Relaxed structures from a DFT study of the aqueous cleavage of the Si-Ge bond of SiH2(GeH3)-GeH3 (a cluster model of SiGe) by HF with H3O⁺; 3 further explicit waters, its parts already together

They can include metastable forms and fragments. Learned potentials proposed many of the starting structures.

The reactants' complex (1 F, 2 Ge, 18 H, 4 O and 1 Si atoms, charge +1, singlet), relaxed in B3LYP-D4 in a continuum of water:
26
pbc="F F F"
Ge -0.098 0.042 -2.994
Si 0.971 -1.225 -1.268
Ge -0.535 -2.803 -0.294
F 2.027 2.198 1.406
O -0.961 -0.214 2.469
O 1.469 0.053 2.645
O 0.405 2.719 -0.229
O -1.759 1.214 0.309
H -0.08 -0.726 -4.332
H -1.571 0.327 -2.631
H 0.608 1.4 -3.203
H 2.145 -1.941 -1.836
H 1.471 -0.306 -0.214
H -0.913 -3.9 -1.311
H -1.833 -2.101 0.156
H 0.092 -3.485 0.942
H 1.717 0.898 2.145
H -1.212 -1.143 2.337
H -1.288 0.272 1.666
H -0.409 2.163 -0.077
H 0.381 -0.095 2.55
H 1.916 -0.686 2.195
H 1.289 2.428 0.64
H 0.722 2.498 -1.121
H -2.544 1.755 0.498
H -2.01 0.66 -0.45

The products' complex (1 F, 2 Ge, 18 H, 4 O and 1 Si atoms, charge +1, singlet), relaxed in B3LYP-D4 in a continuum of water:
26
pbc="F F F"
Ge -0.941 1.449 2.482
Si -1.487 -0.406 1.078
Ge 2.189 -1.635 1.748
F -2.779 0.059 0.155
O 0.932 -1.917 -2.242
O -2.282 0.77 -2.552
O 1.315 1.843 -0.56
O 0.28 0.562 -2.542
H 0.4 1.219 3.197
H -0.84 2.72 1.615
H -2.051 1.65 3.53
H -0.435 -0.765 0.105
H -1.945 -1.607 1.813
H 0.792 -1.66 2.395
H 2.534 -0.193 1.339
H 3.227 -2.147 2.761
H 0.51 -0.427 -2.418
H -2.585 1.665 -2.774
H 1.196 -2.079 -1.32
H 0.188 -2.523 -2.397
H -0.741 0.661 -2.535
H 2.189 -2.541 0.503
H 1.616 1.218 0.123
H 0.67 2.412 -0.107
H 0.664 1.073 -1.742
H -2.618 0.598 -1.653
